Relaxed structures: P63/m Si3N4(0001) on R-3m YOF(0001)

1 cell of Si3N4(0001) on 4 of YOF(0001), with [2-1-10] along [1-210]; the film is strained by −0.3% and −0.3% in the plane and +0.3% along its normal. The learned potential PET-MAD placed the film on the substrate, for up to three pairs of terminations. DFT then relaxed up to 6 Å on each side of the interface, with the rest of the substrate held and the rest of the film rigid, and the same atoms of each slab alone.

The interface (24 F, 52 N, 24 O, 39 Si and 24 Y atoms), relaxed in r2SCAN+rVV10:
163
Lattice="7.5721 0 0 -3.786 6.5576 0 0 0 50.4" pbc="T T F"
F 1.896 1.097 6.792
F 5.682 1.097 6.792
F 0.003 4.375 6.792
F 3.789 4.375 6.792
Y 0 2.186 7.854
Y 3.786 2.186 7.854
Y -1.893 5.464 7.854
Y 1.893 5.464 7.854
O 0.001 0 8.425
O 3.788 0 8.425
O -1.891 3.279 8.425
O 1.895 3.279 8.425
O 0 2.186 10.11
O 3.787 2.186 10.11
O -1.893 5.465 10.11
O 1.894 5.465 10.11
Y -0.001 0.001 10.673
Y 3.785 0.001 10.673
Y -1.894 3.279 10.673
Y 1.892 3.279 10.673
F 1.893 1.093 11.732
F 5.679 1.093 11.732
F 0 4.372 11.732
F 3.786 4.372 11.732
F 0 0 13.088
F 3.786 0 13.088
F -1.893 3.279 13.088
F 1.893 3.279 13.088
Y 1.893 1.093 14.135
Y 5.679 1.093 14.135
Y 0 4.372 14.135
Y 3.786 4.372 14.135
O 0 2.186 14.69
O 3.786 2.186 14.69
O -1.893 5.465 14.69
O 1.893 5.465 14.69
O 1.893 1.093 16.407
O 5.679 1.093 16.407
O 0 4.372 16.407
O 3.786 4.372 16.407
Y 0 2.186 16.963
Y 3.786 2.186 16.963
Y -1.893 5.465 16.963
Y 1.893 5.465 16.963
F 0 0 18.009
F 3.786 0 18.009
F -1.893 3.279 18.009
F 1.893 3.279 18.009
F 0 2.186 19.372
F 3.786 2.155 19.377
F -1.867 5.481 19.377
F 1.866 5.48 19.377
Y -0.002 0.005 20.4
Y -1.888 3.278 20.4
Y 1.89 3.275 20.4
Y 3.786 0 20.494
O 3.786 4.372 20.886
O 1.891 1.092 21.022
O 5.679 1.094 21.022
O 0.001 4.371 21.022
O 1.952 3.338 22.65
O 5.598 3.3 22.65
O 3.808 6.477 22.65
O 3.786 0 22.874
Y 3.786 4.372 23.147
Y 1.782 1.043 23.331
Y 5.691 1.214 23.331
Y 0.098 4.3 23.331
F 0 2.186 24.046
F 3.1 2.308 24.576
F -1.658 4.811 24.576
F 2.341 5.996 24.576
N 1.448 0.308 25.82
N 5.221 1.871 25.819
N 0.902 4.379 25.819
N 3.786 4.372 25.781
Si 3.793 2.645 26.057
Si -2.296 5.242 26.057
Si 2.286 5.228 26.056
Si 1.39 1.188 27.268
Si 6.012 1.48 27.266
N 0 2.186 27.32
Si 0.169 3.889 27.266
N 2.788 2.223 27.356
N -1.427 4.582 27.356
N 2.423 6.31 27.355
N 1.425 0.232 28.767
N 5.168 1.928 28.767
Si 3.602 2.652 28.823
N 0.978 4.396 28.767
N 3.785 4.372 28.8
Si -2.206 5.071 28.822
Si 2.388 5.39 28.821
Si 1.376 1.15 30.236
Si 5.988 1.513 30.235
N 0 2.185 30.247
Si 0.208 3.894 30.235
N 2.386 6.35 30.25
N 2.774 2.169 30.252
N -1.373 4.595 30.251
N 1.41 0.205 31.701
N 5.154 1.956 31.698
Si 3.575 2.658 31.701
N 1.011 4.395 31.698
N 3.786 4.371 31.699
Si -2.198 5.044 31.699
Si 2.41 5.41 31.697
Si 1.378 1.147 33.156
Si 5.985 1.513 33.154
N 0.001 2.185 33.154
N 2.776 2.162 33.156
Si 0.211 3.896 33.153
N -1.368 4.599 33.155
N 2.38 6.352 33.153
N 1.41 0.205 34.612
N 5.154 1.956 34.609
Si 3.575 2.658 34.612
N 1.011 4.395 34.609
N 3.786 4.371 34.61
Si -2.198 5.044 34.61
Si 2.41 5.41 34.608
Si 1.378 1.147 36.067
Si 5.985 1.513 36.065
N 0.001 2.185 36.065
N 2.776 2.162 36.067
Si 0.211 3.896 36.064
N -1.368 4.599 36.066
N 2.38 6.352 36.064
N 1.41 0.205 37.523
N 5.154 1.956 37.52
Si 3.575 2.658 37.523
N 1.011 4.395 37.52
N 3.786 4.371 37.521
Si -2.198 5.044 37.521
Si 2.41 5.41 37.519
Si 1.377 1.152 38.981
Si 5.99 1.512 38.98
N 0.002 2.186 38.975
N 2.769 2.179 38.966
Si 0.207 3.895 38.979
N -1.38 4.584 38.965
N 2.397 6.349 38.963
N 1.452 0.237 40.446
N 5.16 1.904 40.444
Si 3.603 2.644 40.393
N 0.961 4.418 40.443
N 3.785 4.371 40.445
Si -2.2 5.076 40.391
Si 2.382 5.394 40.39
N 0.002 2.186 41.908
N 2.752 2.27 41.868
N -1.451 4.528 41.867
N 2.48 6.319 41.866
Si 1.389 1.173 41.967
Si 6.004 1.491 41.965
Si 0.181 3.895 41.965
Si 3.829 2.697 43.104
Si -2.354 5.248 43.107
Si 2.311 5.173 43.101
N 1.429 0.264 43.377
N 5.195 1.917 43.371
N 0.948 4.386 43.374
N 3.784 4.374 43.574

The strained slab of P63/m Si3N4(0001) alone (52 N and 39 Si atoms), relaxed in r2SCAN+rVV10:
91
Lattice="7.5721 0 0 -3.786 6.5576 0 0 0 32" pbc="T T F"
N 3.786 4.37 7.012
N 1.427 0.254 7.229
N 5.187 1.914 7.229
N 0.959 4.385 7.229
Si 3.815 2.694 7.482
Si -2.348 5.233 7.481
Si 2.32 5.183 7.48
Si 1.391 1.17 8.638
Si 5.999 1.488 8.638
Si 0.184 3.896 8.637
N 0 2.184 8.686
N 2.761 2.256 8.735
N -1.441 4.539 8.734
N 2.468 6.316 8.733
N 1.445 0.234 10.161
N 5.162 1.909 10.16
Si 3.603 2.646 10.21
N 0.967 4.411 10.16
N 3.787 4.37 10.161
Si -2.2 5.073 10.209
Si 2.386 5.392 10.209
Si 1.378 1.149 11.625
Si 5.989 1.51 11.623
N 0.002 2.184 11.633
N 2.772 2.175 11.643
Si 0.209 3.894 11.623
N -1.377 4.587 11.641
N 2.396 6.347 11.64
N 1.411 0.204 13.091
N 5.155 1.955 13.088
Si 3.577 2.657 13.091
N 1.012 4.394 13.088
N 3.787 4.369 13.089
Si -2.197 5.043 13.089
Si 2.412 5.409 13.087
Si 1.379 1.145 14.546
Si 5.986 1.512 14.544
N 0.003 2.183 14.544
N 2.778 2.16 14.546
Si 0.212 3.895 14.543
N -1.367 4.597 14.545
N 2.381 6.35 14.543
N 1.411 0.204 16.002
N 5.155 1.955 15.999
Si 3.577 2.657 16.002
N 1.012 4.394 15.999
N 3.787 4.369 16
Si -2.197 5.043 16
Si 2.412 5.409 15.998
Si 1.379 1.145 17.457
Si 5.986 1.512 17.455
N 0.003 2.183 17.456
N 2.778 2.16 17.457
Si 0.212 3.895 17.454
N -1.367 4.597 17.456
N 2.381 6.35 17.454
N 1.411 0.204 18.913
N 5.155 1.955 18.91
Si 3.577 2.657 18.913
N 1.012 4.394 18.91
N 3.787 4.369 18.911
Si -2.197 5.043 18.911
Si 2.412 5.409 18.909
Si 1.379 1.15 20.371
Si 5.991 1.51 20.37
N 0.003 2.184 20.365
N 2.771 2.178 20.356
Si 0.208 3.893 20.369
N -1.379 4.583 20.355
N 2.399 6.348 20.353
N 1.453 0.235 21.836
N 5.161 1.902 21.834
Si 3.604 2.642 21.783
N 0.962 4.416 21.833
N 3.787 4.369 21.835
Si -2.198 5.075 21.781
Si 2.383 5.392 21.78
N 0.004 2.185 23.298
N 2.753 2.268 23.258
N -1.45 4.526 23.258
N 2.482 6.317 23.256
Si 1.391 1.171 23.357
Si 6.006 1.489 23.355
Si 0.182 3.893 23.355
Si 3.83 2.696 24.494
Si -2.353 5.246 24.497
Si 2.312 5.171 24.491
N 1.43 0.262 24.767
N 5.196 1.916 24.761
N 0.95 4.384 24.765
N 3.785 4.372 24.964
